Relaxed point defects in SiC2N4 (Pn-3m)

Each is one defect in a periodic cell, named by the atoms that it adds and removes. Nearby atoms may have rearranged, and its site needn't be the most stable one. Unless it was free, the lattice is the bulk crystal's, which may come from another functional.

One interstitial Al atom (AlC16N32Si8, charge +2, atomic moments summing to 0.5 μB), loosely relaxed in r2SCAN:
57
Lattice="6.6413 -6.6413 -6.6413 6.6413 6.6413 -6.6413 6.6413 -6.6413 6.6413" pbc="T T T"
C 13.254 -3.067 -10.183
N 12.529 -2.29 -9.589
N 10.427 -0.455 -9.442
Si 11.602 -1.319 -8.594
N 12.5 -0.348 -7.576
N 10.7 -2.428 -7.54
C 10.005 3.073 -6.89
C 10.384 -3.252 -6.763
C 7.047 -6.572 -6.575
C 16.197 -3.384 -6.502
C 6.589 -0.162 -6.397
N 9.28 2.516 -6.094
N 7.932 -5.981 -5.978
N 13.127 -5.891 -5.896
N 10.178 -4.169 -5.905
N 15.299 -3.951 -5.91
N 7.312 0.585 -5.789
Al 11.641 -5.122 -5.125
Si 8.843 -4.993 -4.995
Si 14.362 -5.016 -5.017
Si 8.31 1.705 -4.98
N 10.179 -5.903 -4.17
N 12.992 -4.156 -4.16
N 7.334 2.825 -4.148
N 15.294 -5.915 -3.95
N 7.988 -3.987 -4
N 9.274 0.866 -3.858
C 16.195 -6.502 -3.384
C 7.074 -3.403 -3.413
C 10.382 -6.762 -3.254
C 12.773 -3.272 -3.279
C 13.256 -10.176 -3.073
C 9.992 0.254 -3.109
N 4.087 -1.055 -3.044
N 6.209 -2.819 -2.828
N 12.472 -2.465 -2.473
N 10.694 -7.542 -2.431
N 12.53 -9.585 -2.294
N 10.723 -0.347 -2.344
Si 5.027 -1.917 -1.923
Si 11.621 -1.371 -1.379
Si 11.601 -8.591 -1.323
N 4.083 -3.039 -1.067
N 5.677 -0.818 -0.823
N 10.427 -9.442 -0.458
N 12.84 -0.531 -0.539
N 12.498 -7.566 -0.357
N 10.717 -2.336 -0.361
C 6.589 -6.386 -0.171
C 6.572 -0.207 -0.213
C 9.986 -3.098 0.244
N 7.312 -5.778 0.576
N 9.268 -3.843 0.861
Si 8.31 -4.973 1.698
N 9.286 -6.086 2.503
N 7.336 -4.138 2.817
C 10.01 -6.88 3.064

One interstitial B atom (BC16N32Si8, charge +1), loosely relaxed in r2SCAN:
57
Lattice="6.6413 -6.6413 -6.6413 6.6413 6.6413 -6.6413 6.6413 -6.6413 6.6413" pbc="T T T"
C 13.347 -3.112 -9.937
N 12.64 -2.406 -9.249
N 10.412 -0.755 -9.131
Si 11.605 -1.539 -8.266
B 8.961 -5.659 -7.39
N 10.79 -2.728 -7.25
N 12.399 -0.526 -7.215
C 10.161 -3.582 -6.742
C 16.55 -3.319 -6.491
C 6.646 0.081 -6.471
C 13.13 0.142 -6.515
N 7.882 -6.178 -6.327
N 9.472 -4.564 -6.337
N 13.861 -5.974 -6.032
N 9.301 2.761 -5.995
N 15.833 -4.044 -5.844
N 7.373 0.774 -5.801
Si 8.454 -5.146 -5.009
Si 14.786 -5.04 -4.979
Si 8.37 1.826 -4.946
N 7.342 -4.048 -4.483
N 15.681 -6.049 -3.953
N 13.735 -4.093 -4.047
N 7.42 2.856 -3.991
N 9.371 0.909 -3.93
N 9.276 -5.968 -3.848
C 6.74 -3.445 -3.597
C 13.071 -3.387 -3.334
C 10.006 -6.693 -3.19
C 16.378 -6.711 -3.229
C 10.054 0.23 -3.21
C 13.377 -10.027 -3.03
N 4.231 -0.916 -3.02
N 6.141 -2.844 -2.758
N 12.374 -2.688 -2.631
N 10.711 -7.395 -2.526
N 10.765 -0.423 -2.474
N 12.68 -9.324 -2.336
Si 5.098 -1.791 -1.883
Si 11.517 -1.661 -1.635
Si 11.666 -8.318 -1.446
N 4.111 -2.771 -0.936
N 6.069 -0.823 -0.905
N 10.466 -2.46 -0.626
N 12.702 -0.888 -0.579
N 10.63 -9.232 -0.488
N 12.555 -7.254 -0.495
C 3.391 -3.326 -0.14
C 0.266 -0.242 -0.082
C 6.644 -0.082 -0.144
C 9.814 -3.191 0.088
N 7.183 -5.817 0.829
N 9.144 -3.89 0.798
Si 8.296 -4.974 1.788
N 9.372 -6.063 2.461
N 7.452 -4.1 2.954
C 10.102 -6.79 3.089

One interstitial B atom (BC16N32Si8, charge -1), loosely relaxed in r2SCAN:
57
Lattice="6.6413 -6.6413 -6.6413 6.6413 6.6413 -6.6413 6.6413 -6.6413 6.6413" pbc="T T T"
C 10.313 -0.092 -9.868
N 11.247 -0.63 -9.323
N 12.899 -2.888 -9.087
Si 11.997 -1.719 -8.265
N 10.742 -2.545 -7.476
N 12.875 -0.931 -7.06
C 10.143 -3.283 -6.733
C 13.489 -6.676 -6.599
N 7.251 -5.432 -6.489
N 7.249 0.845 -6.162
N 9.379 2.578 -6.241
N 9.552 -4.031 -5.987
N 14.226 -6.09 -5.846
N 16.208 -4.168 -5.64
Si 8.209 -4.755 -5.232
Si 8.373 1.666 -5.233
Si 15.155 -5.154 -4.79
N 7.289 -3.478 -4.542
N 9.326 0.56 -4.377
N 7.609 2.709 -4.15
B 8.672 -6.098 -3.863
N 16.023 -6.19 -3.777
N 14.131 -4.206 -3.841
C 6.625 -2.931 -3.694
C 10.017 -0.106 -3.647
C 13.127 -9.816 -3.426
C 13.42 -3.429 -3.255
C 6.937 3.251 -3.307
C 3.365 0.327 -3.21
N 7.894 -6.903 -2.997
C 9.237 -7.057 -2.876
N 5.958 -2.34 -2.875
N 10.704 -0.805 -2.942
N 12.4 -9.146 -2.745
N 12.714 -2.657 -2.653
N 4.071 -0.364 -2.516
N 9.998 -7.782 -2.127
Si 11.682 -1.61 -1.827
Si 5.079 -1.471 -1.74
Si 11.403 -8.368 -1.577
N 12.588 -0.502 -0.95
N 12.417 -7.224 -0.793
N 4.14 -2.528 -0.821
N 10.711 -2.495 -0.773
N 6.13 -0.632 -0.722
N 11.117 -9.577 -0.381
C 13.16 -6.534 -0.152
C 3.435 -3.287 -0.202
C 10.009 -3.132 -0.027
C 6.9 -6.703 0.088
C 10.318 -10.179 0.287
N 7.558 -5.858 0.643
N 9.308 -3.749 0.734
Si 8.325 -4.761 1.665
N 7.198 -3.834 2.484
N 9.294 -5.598 2.772
C 6.601 -6.3 6.262

One interstitial B atom (BC16N32Si8, charge -3), loosely relaxed in r2SCAN:
57
Lattice="6.6413 -6.6413 -6.6413 6.6413 6.6413 -6.6413 6.6413 -6.6413 6.6413" pbc="T T T"
C 10.125 0.152 -10.024
C 13.276 -3.34 -9.924
N 10.808 -0.597 -9.347
N 12.552 -2.712 -9.19
Si 11.579 -1.653 -8.3
N 10.462 -2.511 -7.407
N 12.57 -0.772 -7.246
C 16.447 -3.296 -6.843
C 9.793 -3.198 -6.651
C 19.778 -6.52 -6.59
C 13.278 -0.047 -6.589
N 15.777 -4.074 -6.198
C 12.671 -6.543 -6.023
N 7.288 0.748 -5.975
N 9.282 2.639 -5.964
N 7.099 -5.728 -5.92
N 9.065 -3.821 -5.929
N 13.96 -6.218 -5.684
Si 14.893 -5.045 -5.075
B 11.631 -6.306 -4.981
Si 8.293 1.686 -5.021
Si 8.354 -5.052 -4.91
N 9.306 -6.221 -4.337
N 16.136 -5.721 -4.056
N 14.154 -3.846 -4.041
N 9.254 0.685 -4.048
N 7.349 2.665 -4.018
C 10.583 -6.541 -3.95
N 7.479 -4.107 -3.753
C 3.373 -0.057 -3.372
C 13.272 -9.955 -3.293
C 13.402 -3.218 -3.346
C 9.942 -0.012 -3.344
C 6.826 -3.307 -3.115
N 4.085 -0.836 -2.8
N 10.813 -7.05 -2.711
N 10.641 -0.715 -2.655
N 12.585 -9.305 -2.555
N 12.699 -2.53 -2.625
N 6.199 -2.514 -2.446
Si 11.516 -8.152 -1.786
Si 11.647 -1.656 -1.67
Si 5.101 -1.52 -1.552
N 10.454 -9.165 -0.875
N 4.059 -2.701 -0.789
N 10.683 -2.704 -0.761
N 12.49 -0.66 -0.625
N 5.75 -0.399 -0.615
N 12.523 -7.447 -0.544
C 13.221 -6.67 0.048
C 9.976 -3.36 -0.035
C 3.357 -3.33 -0.047
N 7.335 -5.975 0.731
N 9.281 -4.028 0.692
Si 8.31 -4.981 1.696
N 7.334 -4.002 2.626
N 9.287 -5.922 2.673

One interstitial B atom (BC16N32Si8, charge -2, atomic moments summing to 0.5 μB), loosely relaxed in r2SCAN:
57
Lattice="6.6413 -6.6413 -6.6413 6.6413 6.6413 -6.6413 6.6413 -6.6413 6.6413" pbc="T T T"
C 10.089 0.141 -10.04
C 13.268 -3.333 -9.936
N 10.79 -0.587 -9.365
N 12.547 -2.698 -9.205
Si 11.592 -1.625 -8.319
N 10.48 -2.497 -7.426
N 12.573 -0.739 -7.266
C 16.439 -3.299 -6.845
C 9.798 -3.171 -6.68
C 9.98 3.293 -6.699
C 13.287 -0.032 -6.598
N 15.754 -4.061 -6.199
C 12.693 -6.57 -6.062
N 9.076 -3.801 -5.954
N 7.281 0.738 -5.974
N 9.27 2.633 -5.967
N 7.163 -5.752 -5.897
N 13.901 -6.111 -5.724
Si 14.882 -4.995 -5.06
B 11.633 -6.421 -4.977
Si 8.284 1.677 -5.013
Si 8.371 -4.998 -4.925
N 9.372 -6.115 -4.304
N 16.076 -5.752 -4.073
N 14.139 -3.829 -4.024
N 9.238 0.677 -4.043
N 7.341 2.665 -4.024
C 10.561 -6.581 -3.908
N 7.498 -4.099 -3.758
C 3.383 -0.054 -3.358
C 13.284 -9.976 -3.286
C 13.398 -3.194 -3.323
C 9.934 -0.005 -3.331
C 6.829 -3.318 -3.118
N 4.102 -0.82 -2.774
N 10.774 -7.132 -2.72
N 12.685 -2.517 -2.608
N 10.637 -0.693 -2.632
N 12.598 -9.325 -2.546
N 6.189 -2.542 -2.445
Si 11.54 -8.201 -1.766
Si 5.083 -1.573 -1.569
Si 11.642 -1.629 -1.648
N 10.458 -9.185 -0.879
N 4.039 -2.717 -0.804
N 10.687 -2.689 -0.75
N 12.506 -7.426 -0.563
N 12.505 -0.64 -0.602
N 5.788 -0.482 -0.598
C 13.211 -6.663 0.041
C 9.981 -3.349 -0.029
C 13.173 -13.165 0.072
N 7.352 -5.976 0.73
N 9.285 -4.021 0.692
Si 8.326 -4.985 1.69
N 7.341 -4.01 2.625
N 9.296 -5.935 2.676

One interstitial B atom (BC16N32Si8, atomic moments summing to 0.6 μB), loosely relaxed in r2SCAN:
57
Lattice="6.6413 -6.6413 -6.6413 6.6413 6.6413 -6.6413 6.6413 -6.6413 6.6413" pbc="T T T"
C 13.269 -3.316 -9.955
N 10.578 -0.732 -9.312
N 12.538 -2.682 -9.233
Si 11.575 -1.643 -8.312
N 12.554 -0.617 -7.398
N 10.627 -2.583 -7.275
C 16.503 -3.461 -6.75
C 9.93 3.142 -6.764
C 6.735 -6.559 -6.613
B 11.25 -5.994 -6.631
C 9.872 -3.147 -6.522
C 6.579 -0.101 -6.531
C 12.726 -6.241 -6.433
N 13.941 -6.235 -6.135
N 15.769 -4.165 -6.103
N 9.272 2.482 -6.001
N 7.317 -5.806 -5.866
N 9.102 -3.681 -5.755
N 7.267 0.605 -5.833
Si 14.792 -5.149 -5.127
Si 8.307 -4.879 -4.866
Si 8.286 1.61 -4.942
N 13.78 -4.166 -4.176
N 15.763 -6.084 -4.102
N 9.409 -5.886 -4.073
N 7.363 2.697 -4.038
N 9.246 0.682 -3.92
N 7.344 -4.108 -3.705
C 16.491 -6.729 -3.389
C 13.241 -3.388 -3.425
C 10.013 -6.612 -3.314
C 10 0.013 -3.253
C 6.806 -3.264 -3.035
N 3.978 -1.054 -3.006
N 12.697 -2.606 -2.678
N 12.606 -9.273 -2.644
N 10.638 -7.337 -2.58
N 10.754 -0.649 -2.581
N 6.297 -2.422 -2.316
Si 4.869 -1.732 -1.745
Si 11.769 -1.634 -1.658
Si 11.594 -8.37 -1.64
N 3.956 -2.866 -0.91
N 10.596 -9.401 -0.766
N 12.8 -0.666 -0.724
N 12.522 -7.457 -0.568
N 10.842 -2.61 -0.64
N 5.24 -0.423 -0.638
C 6.63 -6.548 -0.095
C 10.088 -3.273 0.031
N 7.345 -5.819 0.55
N 9.347 -3.938 0.716
Si 8.339 -4.953 1.6
N 9.275 -6.042 2.494
N 7.396 -4.052 2.667
C 9.945 -6.851 3.082
C 6.677 -3.342 3.329

One interstitial B atom (BC16N32Si8, charge +3), loosely relaxed in r2SCAN:
57
Lattice="6.6413 -6.6413 -6.6413 6.6413 6.6413 -6.6413 6.6413 -6.6413 6.6413" pbc="T T T"
N 12.493 -2.244 -9.736
N 10.274 -0.513 -9.459
Si 11.594 -1.296 -8.684
N 12.501 -0.245 -7.741
N 10.891 -2.47 -7.504
C 10.033 3.024 -6.926
C 10.682 -3.287 -6.685
C 7.187 -6.554 -6.557
C 16.041 -3.395 -6.546
C 6.589 -0.282 -6.358
N 9.292 2.457 -6.16
N 8.112 -5.98 -5.982
N 15.126 -3.963 -5.95
N 12.76 -5.767 -5.767
N 10.494 -4.187 -5.782
N 7.318 0.509 -5.809
Si 9.035 -4.985 -4.993
B 11.624 -4.975 -4.977
Si 14.206 -4.962 -4.963
Si 8.301 1.664 -5.012
N 10.489 -5.779 -4.194
N 12.744 -4.175 -4.17
N 7.311 2.813 -4.22
N 15.132 -5.956 -3.974
N 8.114 -3.992 -4.001
N 9.286 0.867 -3.861
C 6.586 3.593 -3.65
C 16.045 -6.55 -3.401
C 7.213 -3.4 -3.409
C 10.673 -6.683 -3.294
C 12.55 -3.272 -3.271
N 4.137 -1.063 -3.072
C 10.002 0.316 -3.059
N 6.355 -2.797 -2.807
N 10.879 -7.503 -2.477
N 12.336 -2.454 -2.455
N 12.484 -9.736 -2.244
N 10.725 -0.222 -2.233
Si 5.04 -2.015 -2.025
Si 11.585 -8.681 -1.3
Si 11.626 -1.274 -1.284
N 4.142 -3.065 -1.075
N 5.752 -0.843 -0.852
N 10.269 -9.457 -0.512
N 12.947 -0.498 -0.502
N 12.493 -7.737 -0.252
C 6.593 -6.348 -0.283
N 10.722 -2.219 -0.232
C 5.947 -0.027 -0.03
C 9.999 -3.041 0.31
N 7.319 -5.796 0.508
N 9.282 -3.839 0.866
Si 8.299 -4.993 1.659
N 9.291 -6.144 2.447
N 7.307 -4.207 2.809
C 10.03 -6.913 3.015
C 6.579 -3.643 3.591

One interstitial B atom (BC16N32Si8, charge +2, atomic moments summing to 0.6 μB), loosely relaxed in r2SCAN:
57
Lattice="6.6413 -6.6413 -6.6413 6.6413 6.6413 -6.6413 6.6413 -6.6413 6.6413" pbc="T T T"
C 13.478 -3.111 -9.881
C 10.209 0.32 -9.896
N 10.991 -0.281 -9.178
N 12.939 -2.309 -9.134
Si 11.923 -1.313 -8.244
N 10.724 -2.428 -7.48
C 9.892 -3.21 -7.208
N 7.383 -5.647 -6.95
N 12.711 -0.528 -6.97
N 8.969 -4.065 -6.949
C 10.212 3.024 -6.59
N 15.787 -3.816 -5.978
N 7.138 0.817 -5.975
N 14.129 -6.054 -5.901
N 9.375 2.472 -5.909
Si 8.375 -5.053 -5.512
Si 14.962 -4.915 -4.967
Si 8.237 1.643 -4.968
N 9.439 -6.123 -4.811
N 7.466 -4.145 -4.478
N 16.097 -5.706 -3.968
N 13.853 -4.068 -3.978
N 9.022 0.499 -3.968
N 7.385 2.75 -3.979
C 10.052 -6.736 -3.929
C 6.891 -3.57 -3.556
C 9.64 -0.254 -3.256
C 13.072 -3.52 -3.238
N 10.676 -7.36 -3.109
C 3.632 -0.314 -3.09
N 6.33 -3.009 -2.656
N 12.616 -9.301 -2.454
N 12.272 -2.982 -2.49
N 4.382 -1.067 -2.525
N 10.245 -1.035 -2.541
C 13.478 -10.167 -2.292
Si 11.472 -8.148 -1.778
Si 5.377 -2.055 -1.57
Si 11.276 -1.965 -1.6
B 14.505 -11.184 -1.289
N 10.334 -9.007 -0.879
N 12.323 -7.009 -0.873
N 12.382 -0.756 -0.836
N 4.423 -3.08 -0.625
N 6.395 -1.097 -0.622
C 13.168 0.073 -0.564
N 10.482 -2.752 -0.334
C 9.75 -9.743 -0.102
C 13.062 -6.427 -0.098
C 6.935 -0.247 0.058
C 6.662 -6.518 0.509
C 9.83 -3.341 0.505
N 7.224 -5.873 1.375
N 9.184 -3.899 1.372
Si 8.435 -5.114 2.3
N 9.521 -6.2 2.968
N 7.726 -4.414 3.87

One interstitial Na atom (C16N32NaSi8, charge +1), loosely relaxed in r2SCAN:
57
Lattice="6.6413 -6.6413 -6.6413 6.6413 6.6413 -6.6413 6.6413 -6.6413 6.6413" pbc="T T T"
C 13.31 -3.242 -10.038
N 10.747 -0.513 -9.447
N 12.604 -2.558 -9.334
Si 11.633 -1.526 -8.434
N 10.513 -2.47 -7.551
N 12.55 -0.627 -7.354
C 10.074 -3.281 -6.784
C 6.762 -6.579 -6.582
C 6.634 -0.019 -6.607
C 16.515 -3.342 -6.516
N 7.57 -5.938 -5.951
N 13.746 -5.938 -5.984
N 9.694 -4.136 -5.995
N 9.337 2.595 -6.029
N 15.633 -3.891 -5.896
N 7.361 0.677 -5.943
Na 11.645 -5.189 -5.072
Si 8.565 -4.977 -5.019
Si 14.744 -4.976 -4.989
Si 8.343 1.683 -5.013
N 9.603 -5.951 -4.069
N 13.566 -4.159 -4.056
N 7.709 -3.915 -4.054
N 7.377 2.718 -4.095
N 15.681 -5.948 -4.013
N 9.281 0.731 -3.985
C 6.812 -3.356 -3.463
C 16.533 -6.556 -3.406
C 13.219 -9.981 -3.281
C 13.168 -3.31 -3.267
C 9.983 0.062 -3.268
C 9.971 -6.732 -3.204
N 5.921 -2.791 -2.882
N 4.06 -0.771 -2.718
N 12.478 -9.286 -2.623
N 12.706 -2.502 -2.513
N 10.682 -0.609 -2.546
N 10.396 -7.487 -2.372
Si 5.059 -1.789 -1.839
Si 11.65 -1.554 -1.554
Si 11.576 -8.394 -1.523
N 6.176 -0.854 -0.945
N 4.155 -2.717 -0.777
N 12.549 -7.35 -0.642
N 10.71 -2.574 -0.614
N 12.596 -0.574 -0.566
N 10.757 -9.431 -0.48
C 6.671 -0.093 -0.158
C 3.42 -3.384 -0.086
C 6.619 -6.576 -0.021
C 9.986 -3.258 0.072
N 7.326 -5.892 0.675
N 9.266 -3.942 0.754
Si 8.294 -4.956 1.689
N 9.251 -5.969 2.641
N 7.312 -4.02 2.69
C 9.977 -6.692 3.276

One interstitial Na atom (C16N32NaSi8, charge -1), loosely relaxed in r2SCAN:
57
Lattice="6.6413 -6.6413 -6.6413 6.6413 6.6413 -6.6413 6.6413 -6.6413 6.6413" pbc="T T T"
C 13.299 -3.321 -9.947
N 10.704 -0.662 -9.322
N 12.625 -2.648 -9.203
Si 11.594 -1.648 -8.321
N 10.505 -2.612 -7.43
N 12.493 -0.739 -7.217
C 9.963 3.239 -6.776
C 16.64 -3.499 -6.705
C 9.969 -3.429 -6.734
C 13.223 -0.022 -6.571
N 15.848 -4.128 -6.065
N 9.472 -4.308 -6.047
N 9.271 2.606 -6
N 7.295 0.676 -5.94
N 13.594 -5.901 -5.823
N 7.102 -5.729 -5.804
Na 11.334 -5.984 -5.606
Si 14.8 -5.077 -5.073
Si 8.319 -4.937 -4.956
Si 8.31 1.662 -5.008
N 9.205 -6.094 -4.065
N 15.88 -6.01 -4.102
N 7.339 2.664 -4.053
N 14.119 -3.934 -3.97
N 7.723 -3.732 -3.978
N 9.258 0.679 -4.023
C 13.217 -9.811 -3.461
C 16.597 -6.659 -3.394
C 6.862 -3.161 -3.316
C 13.415 -3.242 -3.284
C 9.959 -0.003 -3.316
C 9.77 -6.735 -3.201
N 12.493 -9.052 -2.858
N 4.002 -0.792 -2.773
N 6.044 -2.576 -2.672
N 12.722 -2.528 -2.584
N 10.684 -0.687 -2.634
N 10.344 -7.39 -2.368
Si 11.559 -8.349 -1.641
Si 5.037 -1.608 -1.645
Si 11.666 -1.631 -1.648
N 3.999 -2.784 -0.911
N 10.835 -9.529 -0.711
N 12.52 -7.34 -0.689
N 10.739 -2.669 -0.699
N 12.559 -0.616 -0.613
N 5.728 -0.609 -0.549
C 6.957 -0.144 -0.22
C 13.231 -6.654 0.007
C 9.994 -3.342 -0.03
C 13.166 -13.146 0.103
N 9.275 -4.052 0.631
N 7.304 -5.957 0.729
Si 8.288 -4.946 1.666
N 7.297 -3.905 2.554
N 9.201 -5.852 2.739
C 9.933 -6.648 3.301

One interstitial Na atom (C16N32NaSi8, charge -3), loosely relaxed in r2SCAN:
57
Lattice="6.6413 -6.6413 -6.6413 6.6413 6.6413 -6.6413 6.6413 -6.6413 6.6413" pbc="T T T"
C 13.208 -3.292 -9.881
C 9.887 -0.085 -9.83
N 12.526 -2.632 -9.148
N 10.667 -0.636 -9.086
Si 11.484 -1.751 -8.066
N 12.587 -0.734 -7.188
N 10.686 -2.74 -7.059
C 9.451 -3.236 -6.785
C 13.246 0.018 -6.527
N 14.217 -6.044 -6.165
N 7.467 -6.23 -5.99
N 7.322 0.782 -5.954
N 9.193 2.814 -5.93
N 9.444 -4.155 -5.773
N 16.183 -4.205 -5.806
Si 8.323 -5.09 -5.042
Na 11.61 -3.596 -5.035
Si 8.269 1.774 -4.972
Si 14.934 -5.048 -4.933
N 13.773 -4.121 -4.255
N 7.089 -4.282 -4.111
N 9.293 0.834 -4.04
N 7.258 2.677 -3.984
N 15.761 -6.178 -3.947
N 9.105 -6.078 -3.846
C 6.456 -3.476 -3.483
C 13.332 -9.788 -3.371
C 9.959 0.056 -3.379
C 3.344 0.109 -3.278
C 13.705 -3.282 -3.177
C 9.746 -6.795 -3.13
N 12.47 -2.743 -2.986
N 5.77 -2.682 -2.864
N 12.565 -9.112 -2.728
N 10.616 -0.696 -2.715
N 4.071 -0.557 -2.583
N 10.347 -7.538 -2.371
Si 11.728 -1.764 -1.914
Si 5.023 -1.675 -1.751
Si 11.609 -8.316 -1.583
N 12.627 -0.718 -0.893
N 10.692 -2.632 -0.817
N 6.181 -0.873 -0.842
N 12.534 -7.19 -0.731
N 4.061 -2.583 -0.703
N 10.975 -9.433 -0.504
C 6.863 -0.123 -0.166
C 10.018 -3.332 -0.114
C 13.371 -0.149 -0.129
C 13.261 -6.537 -0.021
C 3.293 -3.213 -0.016
C 10.224 -10.127 0.16
N 9.333 -4.051 0.593
N 7.27 -5.854 0.787
Si 8.331 -4.889 1.648
N 7.438 -3.791 2.574
N 9.279 -5.838 2.674

One interstitial Na atom (C16N32NaSi8, charge -2, atomic moments summing to 0.6 μB), loosely relaxed in r2SCAN:
57
Lattice="6.6413 -6.6413 -6.6413 6.6413 6.6413 -6.6413 6.6413 -6.6413 6.6413" pbc="T T T"
C 13.206 -3.276 -9.893
C 9.838 -0.092 -9.794
N 12.518 -2.61 -9.167
N 10.586 -0.671 -9.043
Si 11.509 -1.735 -8.078
N 12.585 -0.712 -7.204
N 10.731 -2.738 -7.039
C 9.575 -3.332 -6.779
N 14.223 -6.059 -6.158
N 7.492 -6.2 -6.033
N 7.327 0.779 -5.954
N 9.192 2.811 -5.943
N 16.174 -4.191 -5.777
N 9.463 -4.156 -5.74
Si 8.315 -5.099 -5.029
Si 14.947 -5.068 -4.95
Na 11.612 -3.583 -5.019
Si 8.266 1.781 -4.975
N 13.769 -4.13 -4.274
N 7.097 -4.255 -4.148
N 9.287 0.842 -4.03
N 7.257 2.696 -3.992
N 15.726 -6.154 -3.902
N 9.081 -6.092 -3.845
C 6.46 -3.466 -3.502
C 13.326 -9.799 -3.358
C 9.96 0.071 -3.375
C 3.343 0.111 -3.284
C 13.597 -3.341 -3.222
C 9.733 -6.804 -3.131
N 12.449 -2.734 -2.98
N 5.771 -2.686 -2.875
N 12.564 -9.134 -2.698
N 10.626 -0.681 -2.716
N 4.062 -0.56 -2.584
N 10.348 -7.536 -2.377
Si 11.706 -1.739 -1.893
Si 5.022 -1.675 -1.761
Si 11.604 -8.319 -1.574
N 12.687 -0.739 -0.927
N 10.708 -2.623 -0.805
N 6.188 -0.876 -0.848
N 12.538 -7.2 -0.725
N 4.063 -2.595 -0.722
N 10.962 -9.43 -0.489
C 6.868 -0.135 -0.166
C 13.405 -0.144 -0.159
C 10.025 -3.32 -0.103
C 13.259 -6.54 -0.016
C 3.3 -3.219 -0.024
C 6.611 -6.605 0.098
C 10.215 -10.12 0.177
N 9.338 -4.028 0.605
N 7.282 -5.846 0.771
Si 8.332 -4.878 1.65
N 7.437 -3.792 2.584
N 9.274 -5.84 2.667

One interstitial Na atom (C16N32NaSi8, atomic moments summing to 0.5 μB), loosely relaxed in r2SCAN:
57
Lattice="6.6413 -6.6413 -6.6413 6.6413 6.6413 -6.6413 6.6413 -6.6413 6.6413" pbc="T T T"
C 13.344 -3.24 -10.02
N 10.79 -0.537 -9.441
N 12.64 -2.581 -9.29
Si 11.635 -1.552 -8.413
N 10.503 -2.493 -7.541
N 12.535 -0.653 -7.312
C 10.017 -3.322 -6.821
C 10.047 3.209 -6.826
C 6.612 0.016 -6.61
C 6.594 -6.491 -6.483
C 16.529 -3.362 -6.535
N 9.566 -4.211 -6.116
N 9.33 2.615 -6.052
N 13.683 -5.914 -5.893
N 15.7 -3.954 -5.897
N 7.335 0.715 -5.945
N 7.328 -5.808 -5.803
Na 11.379 -5.818 -5.78
Si 8.514 -4.952 -4.988
Si 14.72 -5.002 -4.98
Si 8.356 1.704 -5.036
N 9.553 -6.043 -4.175
N 7.415 2.75 -4.102
N 15.721 -5.929 -3.961
N 13.733 -4.025 -3.975
N 9.301 0.741 -4.028
N 7.892 -3.819 -3.937
C 16.566 -6.557 -3.38
C 13.259 -9.98 -3.26
C 9.982 -6.752 -3.279
C 7.038 -3.216 -3.31
C 9.988 0.071 -3.295
C 13.239 -3.235 -3.209
N 4.121 -0.886 -2.877
N 6.239 -2.593 -2.672
N 12.538 -9.264 -2.604
N 10.682 -0.602 -2.572
N 10.447 -7.471 -2.435
N 12.74 -2.443 -2.437
Si 5.106 -1.708 -1.753
Si 11.582 -8.383 -1.537
Si 11.63 -1.541 -1.545
N 4.118 -2.857 -0.971
N 5.748 -0.642 -0.651
N 12.525 -7.319 -0.638
N 10.651 -2.566 -0.634
N 10.737 -9.409 -0.523
N 12.471 -0.512 -0.494
C 6.852 -0.157 -0.176
C 6.61 -6.607 0.019
C 9.941 -3.258 0.053
N 7.32 -5.929 0.719
N 9.233 -3.96 0.734
Si 8.309 -4.981 1.706
N 9.305 -5.961 2.64
N 7.337 -4.05 2.725
C 10.034 -6.741 3.209
